Relaxed structures from a DFT study of these cases:
- the reaction O-H* + Hf(OtBu)4 → O-Hf(OtBu)3* + tBuOH (Hf(OtBu)4 = tetrakis(tert-butoxo)hafnium) at a full inhibitor layer of bis(dimethylamino)dimethylsilane (bound by SiMe2(NMe2)2 + H* → SiC4H12N* + C2H7N; 2.1 per nm²), less one molecule per cell, on amorphous SiO2 with 4.1 OH per nm²
- tetrakis(tert-butoxo)hafnium adsorbed on a full inhibitor layer of bis(dimethylamino)dimethylsilane (bound by SiMe2(NMe2)2 + H* → SiC4H12N* + C2H7N; 2.1 per nm²), less one molecule per cell, on amorphous SiO2 with 4.1 OH per nm²
- the reaction O-[C4H12NSi]* + Hf(OtBu)4 → O-Hf(OtBu)3* + [C4H12NSi]OtBu (Hf(OtBu)4 = tetrakis(tert-butoxo)hafnium) at a full inhibitor layer of bis(dimethylamino)dimethylsilane (bound by SiMe2(NMe2)2 + H* → SiC4H12N* + C2H7N; 2.1 per nm²), less one molecule per cell, on amorphous SiO2 with 4.1 OH per nm²
- the reaction O-H* + Hf(OtBu)4 → O-Hf(OtBu)3* + tBuOH (Hf(OtBu)4 = tetrakis(tert-butoxo)hafnium) at a full inhibitor layer of bis(dimethylamino)dimethylsilane (bound by SiMe2(NMe2)2 + H* → SiC4H12N* + C2H7N; 2.1 per nm²) on amorphous SiO2 with 4.1 OH per nm²
- tetrakis(tert-butoxo)hafnium adsorbed on a full inhibitor layer of bis(dimethylamino)dimethylsilane (bound by SiMe2(NMe2)2 + H* → SiC4H12N* + C2H7N; 2.1 per nm²) on amorphous SiO2 with 4.1 OH per nm²
- the reaction O-[C4H12NSi]* + Hf(OtBu)4 → O-Hf(OtBu)3* + [C4H12NSi]OtBu (Hf(OtBu)4 = tetrakis(tert-butoxo)hafnium) at a full inhibitor layer of bis(dimethylamino)dimethylsilane (bound by SiMe2(NMe2)2 + H* → SiC4H12N* + C2H7N; 2.1 per nm²) on amorphous SiO2 with 4.1 OH per nm²

They can include metastable forms and reference structures, such as a clean host or a free molecule. Learned potentials proposed many of the starting structures, and made any amorphous part.

A slab (C28H81HfN3O64Si32), relaxed in r2SCAN+rVV10 with the first 34 atoms held:
209
Lattice="12.0481 0 0 -0.1842 12.0409 0 0 0 32.5" pbc="T T F"
H 6.495 8.504 6
H 1.397 2.37 6.221
H 5.891 4.253 6.189
H 11.44 11.547 6.236
O 0.269 11.591 6.618
O 0.771 2.226 6.933
O 8.161 3.645 7.092
H 10.633 4.226 7.212
Si 6.606 3.958 7.436
Si 6.571 8.685 7.449
Si 0.771 0.764 7.654
O 7.192 10.182 7.744
H 2.94 4.14 7.884
Si 9.444 3.98 8.027
O 5.941 2.668 8.148
O 7.549 7.546 8.092
O 5.076 8.57 8.086
O 2.237 0.405 8.21
O 6.488 5.182 8.481
O 9.145 0.083 8.704
O 11.695 0.874 8.784
O 9.067 5.368 8.81
O 3.884 10.753 8.875
O 9.703 2.679 8.951
Si 7.654 6.183 8.968
Si 7.948 10.878 9.001
Si 3.326 0.06 9.347
Si 10.2 1.178 9.301
Si 4.285 9.267 9.312
O 8.806 9.659 9.647
O 2.968 8.441 9.835
O 6.863 11.426 10.101
O 5.329 9.28 10.562
O 2.308 11.819 10.685
Si 3.017 4.288 9.337
O 2.995 5.883 9.498
O 4.474 1.161 9.661
Si 5.383 2.505 9.691
O 4.393 3.741 9.987
O 1.804 3.584 10.159
O 7.29 6.491 10.495
Si 2.816 7.033 10.588
O 10.332 1.092 10.901
O 6.499 2.573 10.899
Si 9.183 9.477 11.211
O 1.366 6.791 11.295
O 10.658 10.043 11.438
O 11.709 3.253 11.554
O 4.095 7.069 11.591
Si 1.274 3.3 11.665
O 9.035 7.962 11.736
Si 7.088 11.488 11.712
O 9.009 3.147 11.814
Si 10.427 2.342 11.94
Si 7.708 7.051 11.937
Si 4.993 8.393 11.914
Si 2.001 0.296 12.129
O 7.984 0.826 12.086
Si 7.595 2.391 12.12
O 8.124 10.315 12.106
O 1.971 1.931 12.226
H 5.685 5.398 12.218
O 0.301 11.86 12.314
O 6.428 7.903 12.511
O 1.642 4.567 12.649
Si 1.086 6.099 12.748
Si 11.42 10.626 12.733
O 5.835 11.366 12.729
H 4.101 4.984 12.808
O 4.02 9.272 12.848
H 5.381 3.796 12.854
O 8.1 5.814 12.877
C 5.166 4.849 12.991
O 0.293 9.38 13.198
O 2.721 11.605 13.257
O 10.729 1.788 13.416
O 11.629 6.077 13.381
O 7.171 2.687 13.668
O 1.848 7.147 13.739
O 10.354 11.201 13.819
H 3.909 2.992 13.889
Si 3.36 10.269 13.935
H 7.852 10.148 14.226
Si 1.091 8.497 14.287
Si 8.509 5.5 14.41
Si 5.943 11.294 14.386
Si 10.301 0.655 14.48
O 9.359 4.126 14.57
H 3.974 7.248 14.658
Si 5.469 5.305 14.759
O 2.282 9.436 14.824
O 7.103 10.253 14.824
O 8.773 0.903 14.893
Si 11.147 6.55 14.889
O 9.531 6.714 14.864
O 4.533 10.72 14.929
O 6.245 0.712 15.039
C 3.817 3.013 14.969
H 5.632 7.766 15.031
Si 7.437 1.832 15.093
H 2.755 3.172 15.209
O 7.107 5.401 15.224
C 4.873 7.004 15.226
H 4.102 2.025 15.349
H 10.042 4.115 15.253
O -0.08 7.92 15.268
N 4.638 4.045 15.584
H 1.692 1.022 15.743
O 11.234 0.778 15.781
O 11.495 5.48 16.049
H 10.642 9.497 16.014
H 2.589 5.695 16.06
H 2.862 11.993 16.134
H 4.596 7.069 16.278
H 9.267 10.507 16.436
C 2.091 0.339 16.493
O 7.422 2.584 16.497
H 0.765 2.952 16.682
C 10.268 10.204 16.748
N 0.978 11.287 16.717
H 1.948 7.18 16.775
H 7.831 7.409 16.803
C 2.089 6.109 16.938
Si 11.366 11.686 16.945
C 4.57 3.915 17.009
H 7.39 5.04 16.974
H 4.952 11.913 17.105
H 2.484 9.927 17.248
H 7.5 11.379 17.151
H 4.97 2.932 17.317
Si 0.475 5.291 17.35
H 2.308 0.919 17.408
H 3.533 3.925 17.367
H 5.11 4.702 17.53
H 9.326 6.712 17.464
C 0.552 3.468 17.62
C 1.519 10.285 17.615
C 8.369 7.164 17.72
H 0.843 9.432 17.662
H 10.155 9.688 17.702
H 2.775 6.011 17.785
H 11.286 7.786 17.767
H 4.797 10.284 17.776
O 7.513 4.914 17.938
H 5.674 6.973 17.902
H 11.623 3.125 17.97
H 7.219 9.856 17.995
C 4.91 11.341 18.03
C 7.368 10.928 18.135
H 1.302 3.158 18.349
H 8.56 8.095 18.253
C 11.279 0.398 18.613
Hf 7.156 2.743 18.608
C 7.58 6.229 18.608
H 1.671 10.661 18.642
H 4.029 11.654 18.59
H 10.362 0.988 18.67
H 8.279 11.089 18.716
N 11.86 6.027 18.77
C 6.173 6.751 18.845
C 11.571 7.447 18.762
C 6.183 11.573 18.831
O 6.619 0.922 18.886
H 0.067 1.05 18.867
H 3.412 2.511 18.959
H 0.392 8.036 19.09
H 5.592 6.023 19.406
H 6.224 7.679 19.419
H 10.744 7.678 19.444
H 11.042 11.658 19.378
O 8.744 2.781 19.728
O 5.772 3.477 19.799
H 3.537 4.925 19.784
H 9.273 5.553 19.754
H 4.259 1.254 19.859
C 8.287 5.991 19.922
C 3.722 2.195 19.954
C 0.425 5.667 20.04
H 0.723 4.619 20.055
H 1.318 6.278 20.249
H 5.703 9.968 20.191
C 6.018 11.013 20.242
H 11.284 1.979 20.493
H 7.697 5.318 20.54
H 8.397 6.939 20.451
H 9.246 0.38 20.631
H 2.827 2.031 20.559
C 4.624 3.242 20.604
H 10.94 3.711 20.597
C 3.864 4.556 20.759
H 6.953 11.061 20.799
H 5.255 11.569 20.79
H 11.768 5.828 20.864
C 9.243 2.502 21.042
C 10.746 2.742 21.05
H 4.499 5.313 21.223
C 8.905 1.064 21.409
H 2.98 4.418 21.386
H 7.827 0.949 21.517
H 5.682 1.853 21.877
H 7.535 3.504 21.907
C 5.048 2.735 21.982
H 9.033 4.445 21.997
H 11.122 2.754 22.076
C 8.608 3.444 22.066
H 9.382 0.788 22.353
H 5.599 3.501 22.528
H 4.171 2.463 22.573
H 8.791 3.069 23.075

A slab (C24H71HfN3O63Si32), relaxed in r2SCAN+rVV10 with the first 34 atoms held:
194
Lattice="12.0481 0 0 -0.1842 12.0409 0 0 0 32.5" pbc="T T F"
H 6.495 8.504 6
H 1.397 2.37 6.221
H 5.891 4.253 6.189
H 11.44 11.547 6.236
O 0.269 11.591 6.618
O 0.771 2.226 6.933
O 8.161 3.645 7.092
H 10.633 4.226 7.212
Si 6.606 3.958 7.436
Si 6.571 8.685 7.449
Si 0.771 0.764 7.654
O 7.192 10.182 7.744
H 2.94 4.14 7.884
Si 9.444 3.98 8.027
O 5.941 2.668 8.148
O 7.549 7.546 8.092
O 5.076 8.57 8.086
O 2.237 0.405 8.21
O 6.488 5.182 8.481
O 9.145 0.083 8.704
O 11.695 0.874 8.784
O 9.067 5.368 8.81
O 3.884 10.753 8.875
O 9.703 2.679 8.951
Si 7.654 6.183 8.968
Si 7.948 10.878 9.001
Si 3.326 0.06 9.347
Si 10.2 1.178 9.301
Si 4.285 9.267 9.312
O 8.806 9.659 9.647
O 2.968 8.441 9.835
O 6.863 11.426 10.101
O 5.329 9.28 10.562
O 2.308 11.819 10.685
Si 3.005 4.29 9.33
O 2.999 5.887 9.453
O 4.471 1.165 9.66
Si 5.368 2.516 9.682
O 4.376 3.746 9.989
O 1.79 3.598 10.156
O 7.3 6.471 10.507
Si 2.846 7.019 10.562
O 10.311 1.089 10.907
O 6.49 2.618 10.873
Si 9.18 9.472 11.215
O 1.398 6.8 11.262
O 11.7 3.246 11.548
O 10.662 10.021 11.453
O 4.136 7.019 11.558
Si 1.266 3.307 11.665
O 9.007 7.964 11.748
Si 7.083 11.489 11.705
O 9.001 3.155 11.81
Si 10.415 2.346 11.94
Si 4.981 8.378 11.904
Si 7.683 7.046 11.957
Si 1.994 0.298 12.126
O 7.916 0.854 12.104
Si 7.566 2.431 12.094
O 8.147 10.346 12.105
O 1.961 1.934 12.222
O 0.294 11.858 12.316
O 6.41 7.917 12.519
O 1.622 4.581 12.641
Si 1.106 6.128 12.711
Si 11.407 10.632 12.746
O 5.816 11.299 12.69
O 3.976 9.232 12.834
H 5.265 5.347 13.003
O 8.021 5.847 12.963
O 2.717 11.595 13.248
O 11.621 6.186 13.255
O 0.269 9.396 13.257
O 10.713 1.819 13.431
O 7.105 2.766 13.622
O 1.87 7.155 13.729
O 10.325 11.239 13.804
H 4.975 3.892 13.943
C 4.831 4.973 13.929
H 3.76 5.176 13.883
Si 3.349 10.255 13.92
Si 1.105 8.494 14.306
H 7.889 10.226 14.264
Si 5.922 11.29 14.341
Si 10.263 0.682 14.484
Si 8.494 5.617 14.503
O 9.227 4.172 14.665
Si 11.205 6.554 14.807
O 2.279 9.452 14.844
O 7.123 10.33 14.84
O 6.16 0.743 14.908
O 8.724 0.963 14.86
O 9.608 6.773 14.861
O 4.533 10.697 14.907
Si 7.357 1.845 14.985
H 5.691 8.218 15.004
H 10.091 4.164 15.098
O -0.024 7.884 15.307
O 7.215 5.745 15.447
Si 5.555 5.775 15.431
H 4.048 7.718 15.455
H 1.673 0.927 15.618
C 5.11 7.56 15.65
O 11.159 0.774 15.817
H 3.706 3.605 15.817
O 11.645 5.319 15.756
H 10.494 9.657 15.782
H 2.833 11.947 16.156
C 2.053 0.33 16.449
O 7.222 2.52 16.435
H 9.206 10.511 16.635
H 5.303 7.878 16.678
C 10.247 10.188 16.697
C 4.145 3.757 16.803
N 5.006 4.909 16.803
H 2.43 5.914 16.75
N 0.934 11.311 16.782
H 0.9 3.037 16.975
Si 11.31 11.677 16.974
H 4.671 2.823 17.065
H 7.364 9.578 17.241
H 5.073 10.543 17.189
H 2.248 1.012 17.292
Si 0.109 5.336 17.349
H 2.387 9.892 17.315
H 9.369 5.081 17.354
H 1.603 7.318 17.424
H 3.319 3.864 17.518
C 1.726 6.238 17.523
H 10.315 9.474 17.52
H 9.047 6.81 17.582
H 11.349 3.038 17.712
C 0.277 3.53 17.725
C 1.488 10.359 17.729
H 6.319 6.063 17.947
H 0.762 9.565 17.932
C 9.534 5.93 18.022
C 5.545 5.304 18.081
N 10.951 6.161 18.247
Hf 6.99 1.881 18.349
C 7.335 9.614 18.329
C 5.065 10.642 18.274
O 7.035 12.012 18.333
H 2.2 6.036 18.487
H 4.471 11.518 18.537
H 6.015 4.464 18.617
C 11.143 0.324 18.668
H 10.175 0.826 18.727
H 0.721 3.362 18.709
H 6.913 8.674 18.696
H 8.352 9.704 18.712
H 4.575 9.758 18.69
H 1.762 10.822 18.692
H 4.78 5.714 18.755
C 6.482 10.775 18.815
H 11.915 1.034 18.973
H 9.021 5.694 18.961
H 2.947 1.627 19.056
H 10.72 8.077 19.1
O 8.454 2.657 19.339
C 11.202 7.111 19.306
H 0.223 7.29 19.427
H 10.953 11.546 19.394
O 5.477 2.132 19.536
H 3.527 4.028 19.589
H 10.464 4.247 19.937
H 3.543 0.328 20.102
C 3.259 1.38 20.071
H 10.979 2.593 20.289
H 10.808 6.753 20.268
C 6.485 10.81 20.337
C 4.421 2.272 20.49
C 3.952 3.723 20.543
C 10.34 3.409 20.624
H 2.407 1.525 20.739
C 8.886 2.956 20.67
H 8.154 4.997 20.668
H 6.074 9.883 20.744
H 7.502 10.934 20.711
H 5.879 11.642 20.689
H 4.778 4.393 20.786
H 9.359 0.894 21.083
H 6.955 3.793 21.147
C 8.005 4.072 21.227
H 3.185 3.832 21.311
C 8.756 1.694 21.516
H 7.717 1.364 21.554
H 10.665 3.72 21.619
H 5.248 0.831 21.899
C 4.91 1.866 21.88
H 5.726 2.505 22.216
H 8.239 4.263 22.276
H 9.098 1.873 22.538
H 4.09 1.962 22.595

A slab (C12H45N3O60Si32), relaxed in r2SCAN+rVV10 with the first 34 atoms held:
152
Lattice="12.0481 0 0 -0.1842 12.0409 0 0 0 27.5" pbc="T T F"
H 6.495 8.504 6
H 1.397 2.37 6.221
H 5.891 4.253 6.189
H 11.44 11.547 6.235
O 0.269 11.591 6.618
O 0.771 2.226 6.933
O 8.161 3.645 7.092
H 10.633 4.226 7.212
Si 6.606 3.958 7.436
Si 6.571 8.685 7.449
Si 0.771 0.764 7.654
O 7.192 10.182 7.743
H 2.94 4.14 7.884
Si 9.444 3.98 8.027
O 5.941 2.668 8.148
O 7.549 7.546 8.092
O 5.076 8.57 8.086
O 2.237 0.405 8.21
O 6.488 5.182 8.481
O 9.145 0.083 8.704
O 11.695 0.874 8.784
O 9.067 5.368 8.81
O 3.884 10.753 8.875
O 9.703 2.679 8.951
Si 7.654 6.183 8.968
Si 7.948 10.878 9
Si 3.326 0.06 9.347
Si 10.2 1.178 9.301
Si 4.285 9.267 9.312
O 8.806 9.659 9.647
O 2.968 8.441 9.835
O 6.863 11.426 10.101
O 5.329 9.28 10.562
O 2.308 11.819 10.685
Si 3.02 4.298 9.334
O 3.031 5.894 9.469
O 4.477 1.161 9.663
Si 5.37 2.513 9.666
O 4.387 3.741 9.994
O 1.808 3.61 10.166
O 7.31 6.463 10.52
Si 2.855 7.024 10.579
O 6.565 2.639 10.776
O 10.342 1.07 10.901
Si 9.189 9.477 11.217
O 1.411 6.793 11.28
O 10.672 10.017 11.463
O 11.748 3.229 11.569
O 4.133 7.041 11.592
Si 1.316 3.315 11.685
O 9.006 7.968 11.743
Si 7.09 11.49 11.706
O 9.084 3.142 11.869
Si 4.968 8.409 11.923
O 7.969 0.856 12.01
Si 10.499 2.29 11.953
Si 7.608 2.419 11.997
Si 7.66 7.087 11.964
Si 2.007 0.298 12.134
O 8.151 10.347 12.109
O 1.999 1.932 12.223
O 0.305 11.856 12.314
O 6.406 7.976 12.52
O 1.675 4.585 12.658
Si 1.145 6.13 12.743
O 5.847 11.367 12.73
Si 11.438 10.613 12.754
O 3.992 9.271 12.873
O 7.94 5.951 13.054
O 0.329 9.391 13.237
O 11.667 6.184 13.296
O 2.721 11.613 13.269
O 10.786 1.764 13.443
O 7.063 2.766 13.479
H 9.333 3.885 13.583
H 5.016 5.494 13.72
O 1.921 7.17 13.742
O 10.368 11.201 13.836
Si 3.361 10.288 13.968
Si 1.14 8.497 14.32
H 7.884 10.256 14.284
Si 5.931 11.34 14.391
Si 10.267 0.645 14.497
O 9.313 4.238 14.483
Si 8.549 5.67 14.534
H 4.928 3.969 14.595
O 8.702 0.964 14.716
C 4.763 5.044 14.684
Si 7.369 1.888 14.847
H 3.697 5.214 14.847
Si 11.262 6.541 14.865
O 9.665 6.798 14.913
O 2.281 9.489 14.887
O 7.134 10.379 14.875
O 4.539 10.751 14.949
O 6.179 0.8 14.963
H 5.862 8.135 15.186
O 0.007 7.911 15.314
H 2.116 3.449 15.485
O 7.41 5.608 15.656
O 11.724 5.361 15.82
O 11.036 0.732 15.897
H 0.657 2.556 15.951
Si 5.78 5.825 16.026
H 7.583 3.71 16.134
C 5.528 7.657 16.109
O 7.329 2.778 16.176
H 1.233 11.942 16.229
C 1.439 3.227 16.315
H 4.473 7.899 16.255
H 10.791 9.711 16.282
H 2.585 6.278 16.576
H 9.123 10.224 16.56
H 4.308 3.495 16.814
H 6.091 8.124 16.92
Si 0.663 4.771 16.998
C 10.136 10.236 16.976
H 2.006 2.685 17.075
C 1.389 11.716 17.285
C 1.933 6.061 17.426
H 1.643 10.65 17.378
Si 10.703 11.969 17.351
N 5.5 5.068 17.528
H 2.445 0.251 17.619
H 9.875 5.221 17.554
C 4.805 3.814 17.728
H 1.439 6.989 17.723
H 8.774 1.074 17.847
H 9.86 3.471 17.803
H 10.109 9.653 17.902
H 5.494 3.016 18.03
N 0.4 0.039 18.058
C 10.23 4.423 18.207
H 2.581 5.747 18.248
N 11.675 4.48 18.337
C 9.617 0.726 18.449
H 4.04 3.916 18.51
H 6.75 6.435 18.524
C 6.212 5.505 18.712
H 9.997 1.581 19.007
H 6.946 4.754 19.038
H 9.768 4.571 19.19
H 9.041 12.039 19.165
H -0.006 2.595 19.27
C 0.153 3.672 19.421
H 1.23 3.829 19.524
H 5.522 5.679 19.548
C 0.403 11.855 19.477
H 0.639 10.805 19.709
H 1.415 0.426 19.855
H 11.739 0.089 20.035
H 11.739 3.958 20.374

A slab (C28H81HfN3O64Si32), relaxed in r2SCAN+rVV10 with the first 34 atoms held:
209
Lattice="12.0481 0 0 -0.1842 12.0409 0 0 0 32.5" pbc="T T F"
H 6.495 8.504 6
H 1.397 2.37 6.221
H 5.891 4.253 6.189
H 11.44 11.547 6.236
O 0.269 11.591 6.618
O 0.771 2.226 6.933
O 8.161 3.645 7.092
H 10.633 4.226 7.212
Si 6.606 3.958 7.436
Si 6.571 8.685 7.449
Si 0.771 0.764 7.654
O 7.192 10.182 7.744
H 2.94 4.14 7.884
Si 9.444 3.98 8.027
O 5.941 2.668 8.148
O 7.549 7.546 8.092
O 5.076 8.57 8.086
O 2.237 0.405 8.21
O 6.488 5.182 8.481
O 9.145 0.083 8.704
O 11.695 0.874 8.784
O 9.067 5.368 8.81
O 3.884 10.753 8.875
O 9.703 2.679 8.951
Si 7.654 6.183 8.968
Si 7.948 10.878 9.001
Si 3.326 0.06 9.347
Si 10.2 1.178 9.301
Si 4.285 9.267 9.312
O 8.806 9.659 9.647
O 2.968 8.441 9.835
O 6.863 11.426 10.101
O 5.329 9.28 10.562
O 2.308 11.819 10.685
Si 3.042 4.294 9.318
O 3.137 5.89 9.409
O 4.484 1.145 9.656
Si 5.373 2.494 9.663
O 4.38 3.708 10.011
O 1.786 3.645 10.112
Si 2.876 7.002 10.516
O 7.373 6.396 10.587
O 6.571 2.586 10.763
O 10.328 1.096 10.907
O 1.38 6.756 11.08
Si 9.152 9.427 11.222
O 10.636 9.983 11.448
O 11.701 3.266 11.513
Si 1.267 3.34 11.618
O 4.108 7.027 11.583
Si 7.084 11.491 11.696
O 8.972 7.939 11.805
O 9.041 3.161 11.887
Si 4.938 8.402 11.902
O 7.998 0.832 12.047
Si 10.466 2.332 11.95
Si 7.593 2.392 12.003
Si 1.963 0.314 12.107
Si 7.629 7.045 12.08
O 8.1 10.307 12.097
O 1.94 1.95 12.153
O 0.267 11.853 12.274
O 6.367 7.996 12.503
O 1.617 4.627 12.569
Si 1.083 6.174 12.558
Si 11.362 10.642 12.726
O 5.798 11.41 12.672
O 3.941 9.305 12.793
O 11.591 6.316 13.044
O 0.204 9.439 13.328
O 2.663 11.64 13.267
O 10.788 1.834 13.449
O 7.791 6.123 13.402
O 6.991 2.721 13.459
O 1.893 7.22 13.519
H 9.1 4.064 13.739
O 10.246 11.286 13.717
Si 3.321 10.296 13.907
H 7.713 10.067 13.963
Si 1.118 8.47 14.245
Si 5.914 11.326 14.321
Si 10.266 0.691 14.48
H 2.402 3.347 14.476
O 8.993 4.268 14.677
Si 11.285 6.444 14.668
O 7.136 10.332 14.692
O 8.751 1.11 14.84
H 1.068 2.213 14.791
O 2.271 9.445 14.817
Si 7.334 1.919 14.861
Si 8.448 5.803 14.921
O 9.756 6.794 14.949
O 4.515 10.742 14.882
O 6.228 0.737 14.982
H 4.185 7.558 14.979
H 5.569 6.461 15.074
H 5.833 8.195 15.137
C 1.749 2.935 15.244
O 11.785 5.046 15.263
O 0.11 7.715 15.257
C 5.157 7.395 15.449
H 10.666 9.523 15.571
H 1.698 0.112 15.76
O 11.169 0.599 15.814
H 2.383 2.393 15.949
H 2.926 5.605 15.954
O 7.093 2.836 16.142
H 9.158 10.233 16.131
H 7.497 3.713 16.212
Si 0.859 4.264 16.175
H 5.294 4.689 16.294
O 7.69 5.858 16.331
C 10.184 9.988 16.425
H 10.169 4.017 16.632
C 2.077 5.58 16.639
H 1.552 6.527 16.571
H 2.586 11.105 16.699
C 1.791 11.852 16.769
H 7.016 10.466 16.868
Si 11.047 11.512 17.044
H 2.616 8.003 17.109
H 5.262 10.447 17.106
H 10.12 9.223 17.2
H 2.399 0.69 17.279
H 10.353 2.386 17.252
C 5.009 4.574 17.335
Si 4.984 7.436 17.285
C 10.596 3.436 17.444
H 3.986 4.2 17.383
N -0.019 3.667 17.522
H 3.545 9.405 17.546
N 0.65 11.329 17.485
C 6.224 10.534 17.609
H 2.44 5.493 17.658
H 11.674 6.271 17.655
C 3.429 8.34 17.745
H 5.67 3.834 17.778
H 11.566 8.035 17.782
N 5.152 5.849 18.059
O 6.317 8.123 18.068
H 6.263 11.521 18.071
H 0.645 1.776 18.243
H 8.154 1.863 18.19
H 9.235 0.141 18.296
C 11.726 7.115 18.339
H 6.41 1.9 18.4
H 10.094 3.743 18.364
H 8.534 9.483 18.423
C 10.287 0.019 18.548
C 0.673 2.846 18.492
H 1.725 3.143 18.564
Hf 7.577 6.143 18.659
C 6.412 9.48 18.676
O 9.422 6.7 18.817
H 0.682 7.143 18.771
H 3.123 8.215 18.782
H 1.83 10.235 18.833
C 0.995 10.943 18.839
C 7.361 1.869 18.932
H 10.648 0.948 18.986
O 7.589 4.258 19.098
H 3.385 5.58 19.23
C 7.812 9.566 19.232
H 0.161 10.451 19.338
H 10.153 11.287 19.318
C 4.456 5.776 19.354
C 10.69 6.911 19.428
H 4.397 9.914 19.398
H 1.295 11.81 19.45
H 7.408 0.947 19.518
H 0.237 2.965 19.493
H 11.238 4.836 19.588
H 7.952 10.529 19.724
H 10.345 9.021 19.778
C 5.376 9.647 19.784
C 7.511 3.059 19.866
H 4.582 6.706 19.901
H 9.654 2.795 20.045
H 4.885 4.981 19.956
H 7.991 8.776 19.951
H 5.372 3.022 20.212
C 11.072 5.683 20.248
C 10.643 8.134 20.336
H 5.298 8.739 20.378
H 5.698 10.459 20.44
O 7.071 6.712 20.5
C 8.786 2.894 20.693
C 6.295 3.088 20.791
H -0.054 5.87 20.804
H 11.631 8.312 20.766
H 10.284 5.435 20.956
H 9.939 7.979 21.153
H 8.719 1.995 21.31
H 8.943 3.75 21.344
H 6.276 3.998 21.385
H 6.324 2.233 21.469
C 6.975 6.88 21.909
H 6.669 9.047 21.912
H 4.839 7.314 21.97
H 5.223 5.593 22.117
H 8.357 8.565 22.083
H 8.96 6.118 22.301
C 7.333 8.307 22.348
H 7.689 4.894 22.438
C 5.547 6.597 22.389
C 7.937 5.935 22.629
H 7.245 8.376 23.434
H 5.5 6.685 23.477
H 7.891 6.101 23.707

A slab (C20H60HfN2O63Si31), relaxed in r2SCAN+rVV10 with the first 34 atoms held:
177
Lattice="12.0481 0 0 -0.1842 12.0409 0 0 0 32.5" pbc="T T F"
H 6.495 8.504 6
H 1.397 2.37 6.221
H 5.891 4.253 6.189
H 11.44 11.547 6.236
O 0.269 11.591 6.618
O 0.771 2.226 6.933
O 8.161 3.645 7.092
H 10.633 4.226 7.212
Si 6.606 3.958 7.436
Si 6.571 8.685 7.449
Si 0.771 0.764 7.654
O 7.192 10.182 7.744
H 2.94 4.14 7.884
Si 9.444 3.98 8.027
O 5.941 2.668 8.148
O 7.549 7.546 8.092
O 5.076 8.57 8.086
O 2.237 0.405 8.21
O 6.488 5.182 8.481
O 9.145 0.083 8.704
O 11.695 0.874 8.784
O 9.067 5.368 8.81
O 3.884 10.753 8.875
O 9.703 2.679 8.951
Si 7.654 6.183 8.968
Si 7.948 10.878 9.001
Si 3.326 0.06 9.347
Si 10.2 1.178 9.301
Si 4.285 9.267 9.312
O 8.806 9.659 9.647
O 2.968 8.441 9.835
O 6.863 11.426 10.101
O 5.329 9.28 10.562
O 2.308 11.819 10.685
Si 3.022 4.294 9.332
O 3.052 5.891 9.452
O 4.479 1.156 9.662
Si 5.369 2.508 9.663
O 4.384 3.731 9.998
O 1.801 3.611 10.156
O 7.332 6.441 10.537
Si 2.864 7.017 10.563
O 6.575 2.625 10.757
O 10.347 1.082 10.905
O 1.412 6.777 11.241
Si 9.183 9.467 11.217
O 10.667 10.008 11.462
O 11.742 3.243 11.58
O 4.135 7.035 11.583
Si 1.312 3.317 11.677
Si 7.089 11.491 11.703
O 9.003 7.962 11.751
O 9.075 3.144 11.884
Si 4.966 8.404 11.918
O 7.978 0.852 12.017
Si 10.496 2.299 11.964
Si 7.601 2.414 11.992
Si 7.658 7.08 11.989
Si 1.998 0.294 12.131
O 8.136 10.335 12.106
O 1.98 1.928 12.213
O 0.305 11.831 12.327
O 6.404 7.984 12.515
O 1.697 4.586 12.64
Si 1.166 6.132 12.712
O 5.833 11.381 12.714
Si 11.409 10.609 12.765
O 3.987 9.276 12.853
O 7.93 6.002 13.141
O 11.693 6.184 13.274
O 0.255 9.378 13.309
O 2.724 11.62 13.264
O 10.786 1.773 13.458
O 7.007 2.765 13.451
H 9.275 3.922 13.585
O 1.943 7.189 13.688
O 10.309 11.226 13.797
Si 3.358 10.289 13.949
H 7.782 10.14 14.155
Si 1.149 8.48 14.324
Si 5.92 11.343 14.372
Si 10.226 0.653 14.492
O 9.243 4.228 14.502
Si 8.567 5.704 14.61
O 8.679 1.037 14.732
Si 7.318 1.922 14.836
O 7.133 10.38 14.827
Si 11.336 6.48 14.863
O 9.754 6.776 14.945
O 2.283 9.489 14.866
O 4.534 10.746 14.936
O 6.17 0.79 14.972
H 2.342 3.487 15.177
H 0.917 2.458 15.424
O 0.098 7.824 15.363
O 11.821 5.241 15.732
O 7.52 5.731 15.824
O 10.975 0.653 15.912
C 1.64 3.108 15.924
H 10.614 9.584 15.983
O 7.221 2.844 16.141
H 7.362 3.799 16.053
H 8.959 10.169 16.208
H 1.107 11.775 16.23
H 2.207 2.491 16.627
C 9.939 10.078 16.682
Si 0.754 4.48 16.811
H 2.762 5.946 16.82
H 3.962 9.505 16.999
H 9.915 4.518 17.148
H 10.137 2.769 17.16
H 6.339 10.298 17.326
H 1.496 10.379 17.257
C 1.236 11.446 17.262
Si 10.556 11.734 17.26
C 1.948 5.726 17.516
H 9.81 9.407 17.534
H 5.271 2.657 17.57
C 10.32 3.688 17.73
Hf 7.131 6.358 17.705
H 1.42 6.659 17.725
O 5.825 7.759 17.742
H 2.094 11.991 17.677
H 8.601 0.74 17.811
H 4.05 3.852 18.037
N 11.721 3.928 18.029
C 3.925 9.179 18.037
N 0.039 11.718 18.033
H 3.271 8.308 18.109
C 9.454 0.397 18.404
C 4.765 3.12 18.416
H 11.122 7.851 18.36
C 6.264 10.019 18.378
H 2.397 5.385 18.451
C 5.318 8.834 18.536
O 6.417 4.841 18.595
H 3.499 9.986 18.637
H 9.747 3.621 18.662
H 11.189 6.115 18.737
O 8.658 6.994 18.666
H 7.261 9.753 18.733
H 0.18 2.033 18.869
H 7.373 2.433 18.9
H 5.909 10.883 18.946
H 9.804 1.239 19.002
H 4.217 2.352 18.966
C 0.2 3.107 19.103
C 10.996 7.107 19.149
H 8.895 11.667 19.081
H 1.238 3.382 19.313
C 5.777 3.805 19.33
C 0.178 11.336 19.422
H 0.408 10.265 19.542
H 9.478 9.338 19.636
C 9.59 7.178 19.73
C 6.853 2.823 19.775
H 11.74 7.302 19.927
H 0.993 11.901 19.893
H 11.675 3.271 20.025
C 5.258 8.367 19.988
H 11.311 11.549 19.976
H 4.567 7.527 20.083
H 4.315 5.141 20.19
H 6.413 1.986 20.322
H 9.53 5.095 20.294
H 6.246 8.044 20.326
H 7.577 3.32 20.424
C 9.344 8.542 20.369
C 5.078 4.438 20.528
H 4.918 9.171 20.644
C 9.371 6.071 20.755
H 8.333 8.609 20.773
H 4.598 3.673 21.142
H 5.798 4.978 21.147
H 8.35 6.11 21.143
H 10.052 8.708 21.184
H 10.064 6.175 21.592
